Relaxed structures: P63/mmc AuSn(0001) on Fm-3m Au(111)

4 cells of AuSn(0001) on 9 of Au(111), with [2-1-10] along [10-1]; the film is strained by +0.6% and +0.6% in the plane and −0.2% along its normal. The learned potential PET-MAD placed the film on the substrate, for up to three pairs of terminations. DFT then relaxed up to 6 Å on each side of the interface, with the rest of the substrate held and the rest of the film rigid, and the same atoms of each slab alone.

The interface (65 Au and 20 Sn atoms), relaxed in r2SCAN+rVV10:
85
Lattice="8.722 0 0 -4.361 7.5535 0 0 0 38.4" pbc="T T F"
Au 0.001 1.676 7.05
Au 2.909 1.676 7.05
Au 5.816 1.676 7.05
Au -1.452 4.194 7.05
Au 1.455 4.194 7.05
Au 4.362 4.194 7.05
Au -2.906 6.712 7.05
Au 0.001 6.712 7.05
Au 2.909 6.712 7.05
Au 1.454 2.514 9.478
Au 4.361 2.514 9.478
Au 7.269 2.514 9.478
Au 0 5.032 9.478
Au 2.907 5.032 9.478
Au 5.815 5.032 9.478
Au -1.454 7.55 9.478
Au 1.454 7.55 9.478
Au 4.361 7.55 9.478
Au 1.454 0.839 11.849
Au 4.361 0.839 11.849
Au 7.268 0.839 11.849
Au 0 3.357 11.849
Au 2.907 3.357 11.849
Au 5.815 3.357 11.849
Au -1.454 5.875 11.849
Au 1.454 5.875 11.849
Au 4.361 5.875 11.849
Au 4.394 4.187 14.145
Au 2.928 1.64 14.192
Au 5.856 1.635 14.189
Au 0.033 1.668 14.172
Au -1.391 4.197 14.19
Au 1.456 4.2 14.199
Au -2.859 6.727 14.194
Au 2.916 6.723 14.199
Au 0.026 6.707 14.307
Au -1.399 2.507 16.534
Au 4.42 2.513 16.472
Au -2.863 5.01 16.483
Au 2.995 5.002 16.487
Au 1.525 2.5 16.569
Au -4.294 7.532 16.576
Au 0.068 5.009 16.762
Au -1.402 7.544 16.819
Au 1.529 7.539 16.756
Sn 0.006 1.741 18.875
Sn 4.361 1.701 18.997
Sn -2.128 5.558 18.983
Sn 2.137 5.555 18.962
Au 4.359 4.281 20.046
Au 2.159 0.506 20.089
Au 6.559 0.503 20.076
Au 0.002 4.248 20.072
Sn 2.183 3.021 21.504
Sn 6.536 3.017 21.51
Sn 4.356 6.787 21.508
Sn 0 6.79 21.552
Au 2.215 0.478 22.91
Au 6.594 0.478 22.907
Au 0.043 4.237 22.905
Au 4.403 4.248 22.9
Sn 0.08 1.709 24.293
Sn 4.441 1.709 24.293
Sn -2.1 5.486 24.293
Sn 2.261 5.486 24.293
Au 2.261 0.45 25.687
Au 6.622 0.45 25.687
Au 0.08 4.227 25.687
Au 4.441 4.227 25.687
Sn 2.263 2.97 27.125
Sn 6.624 2.97 27.125
Sn 0.083 6.747 27.125
Sn 4.444 6.747 27.125
Au 2.264 0.454 28.473
Au 6.625 0.454 28.473
Au 0.084 4.231 28.473
Au 4.445 4.231 28.473
Sn 0.076 1.7 30.112
Sn 4.437 1.7 30.112
Sn -2.105 5.477 30.112
Sn 2.256 5.477 30.112
Au 2.255 0.437 31.265
Au 6.615 0.437 31.265
Au 0.074 4.214 31.265
Au 4.435 4.214 31.265

The strained slab of P63/mmc AuSn(0001) alone (20 Au and 20 Sn atoms), relaxed in r2SCAN+rVV10:
40
Lattice="8.722 0 0 -4.361 7.5535 0 0 0 25.6" pbc="T T F"
Sn -0.019 1.78 6.655
Sn 4.342 1.78 6.655
Sn -2.2 5.557 6.655
Sn 2.161 5.557 6.655
Au 2.152 0.526 7.795
Au 6.513 0.526 7.795
Au -0.028 4.303 7.795
Au 4.333 4.303 7.795
Sn 2.162 3.039 9.199
Sn 6.523 3.039 9.199
Sn -0.018 6.816 9.199
Sn 4.343 6.816 9.199
Au 2.197 0.501 10.639
Au 6.559 0.501 10.639
Au 0.017 4.277 10.639
Au 4.378 4.277 10.639
Sn 0.014 1.762 12.023
Sn 4.375 1.762 12.023
Sn -2.166 5.539 12.023
Sn 2.195 5.539 12.023
Au 2.195 0.503 13.417
Au 6.556 0.503 13.417
Au 0.014 4.28 13.417
Au 4.375 4.28 13.417
Sn 2.197 3.023 14.855
Sn 6.558 3.023 14.855
Sn 0.017 6.8 14.855
Sn 4.378 6.8 14.855
Au 2.198 0.507 16.203
Au 6.559 0.507 16.203
Au 0.018 4.284 16.203
Au 4.379 4.284 16.203
Sn 0.01 1.753 17.843
Sn 4.371 1.753 17.843
Sn -2.171 5.53 17.843
Sn 2.19 5.53 17.843
Au 2.188 0.49 18.995
Au 6.549 0.49 18.995
Au 0.008 4.266 18.995
Au 4.369 4.266 18.995

The interface (65 Au and 20 Sn atoms), relaxed in r2SCAN+rVV10:
85
Lattice="8.722 0 0 -4.361 7.5535 0 0 0 38.4" pbc="T T F"
Au 0.001 1.676 7.16
Au 2.909 1.676 7.16
Au 5.816 1.676 7.16
Au -1.452 4.194 7.16
Au 1.455 4.194 7.16
Au 4.362 4.194 7.16
Au -2.906 6.712 7.16
Au 0.001 6.712 7.16
Au 2.909 6.712 7.16
Au 1.454 2.514 9.588
Au 4.361 2.514 9.588
Au 7.269 2.514 9.588
Au 0 5.032 9.588
Au 2.907 5.032 9.588
Au 5.815 5.032 9.588
Au -1.454 7.55 9.588
Au 1.454 7.55 9.588
Au 4.361 7.55 9.588
Au 1.454 0.839 11.959
Au 4.361 0.839 11.959
Au 7.268 0.839 11.959
Au 0 3.357 11.959
Au 2.907 3.357 11.959
Au 5.815 3.357 11.959
Au -1.454 5.875 11.959
Au 1.454 5.875 11.959
Au 4.361 5.875 11.959
Au 0.06 1.676 14.309
Au 2.904 1.679 14.334
Au 5.836 1.67 14.273
Au 1.485 4.142 14.305
Au -1.453 4.191 14.319
Au 4.405 4.194 14.333
Au -2.876 6.675 14.335
Au 0.019 6.703 14.275
Au 2.932 6.702 14.27
Au 5.86 0.041 16.633
Au -1.405 2.448 16.624
Au 4.436 2.459 16.637
Au 0.032 5.002 16.578
Au 2.939 5.032 16.586
Au 4.355 7.527 16.616
Au -1.345 7.521 16.651
Au -2.878 5.02 17.009
Au 1.5 2.427 17.069
Au 1.44 5.915 18.818
Au 3.727 3.806 18.878
Au -0.905 3.859 18.878
Au -2.898 7.311 18.866
Sn 5.793 2.358 20.033
Sn 1.421 2.497 19.988
Sn 3.694 6.247 20.313
Sn -0.797 6.251 20.357
Au 1.451 7.52 21.38
Au 1.435 0.095 21.583
Au -0.786 3.682 21.576
Au 3.653 3.704 21.58
Sn 3.711 1.175 22.867
Sn 7.925 1.174 22.895
Sn 1.455 4.984 22.896
Sn 5.824 4.968 22.906
Au -0.747 3.688 24.325
Au 3.614 3.688 24.325
Au -2.927 7.465 24.325
Au 1.434 7.465 24.325
Sn 1.434 2.429 25.719
Sn 5.795 2.429 25.719
Sn -0.747 6.206 25.719
Sn 3.614 6.206 25.719
Au -0.747 3.685 27.119
Au 3.614 3.685 27.119
Au -2.928 7.462 27.119
Au 1.433 7.462 27.119
Sn 3.613 1.167 28.542
Sn 7.974 1.167 28.542
Sn 1.433 4.944 28.542
Sn 5.794 4.944 28.542
Au -0.75 3.683 29.985
Au 3.611 3.683 29.985
Au -2.93 7.46 29.985
Au 1.431 7.46 29.985
Sn 1.43 2.424 31.138
Sn 5.792 2.424 31.138
Sn -0.75 6.2 31.138
Sn 3.611 6.2 31.138

The strained slab of P63/mmc AuSn(0001) alone (20 Au and 20 Sn atoms), relaxed in r2SCAN+rVV10:
40
Lattice="8.722 0 0 -4.361 7.5535 0 0 0 25.92" pbc="T T F"
Au 3.581 6.27 6.691
Sn 3.579 1.223 7.681
Sn 7.953 1.077 7.912
Sn 1.542 5.073 7.905
Sn 5.621 5.084 7.941
Au 1.401 2.489 8.578
Au 5.758 2.477 8.554
Au -0.772 6.262 8.552
Au 3.579 3.882 9.7
Au 1.536 7.441 9.691
Au -3.071 7.459 9.699
Au -0.799 3.752 9.786
Sn 3.61 1.212 11.127
Sn 5.747 5.013 11.15
Sn 7.964 1.191 11.165
Sn 1.439 5.002 11.165
Au -0.752 3.729 12.541
Au 3.609 3.729 12.541
Au -2.933 7.505 12.541
Au 1.428 7.505 12.541
Sn 1.428 2.47 13.935
Sn 5.789 2.47 13.935
Sn -0.752 6.246 13.935
Sn 3.609 6.246 13.935
Au -0.753 3.725 15.336
Au 3.608 3.725 15.336
Au -2.933 7.502 15.336
Au 1.428 7.502 15.336
Sn 3.608 1.208 16.758
Sn 7.969 1.208 16.758
Sn 1.427 4.984 16.758
Sn 5.788 4.984 16.758
Au -0.755 3.723 18.201
Au 3.606 3.723 18.201
Au -2.936 7.5 18.201
Au 1.425 7.5 18.201
Sn 1.425 2.464 19.354
Sn 5.786 2.464 19.354
Sn -0.756 6.241 19.354
Sn 3.605 6.241 19.354
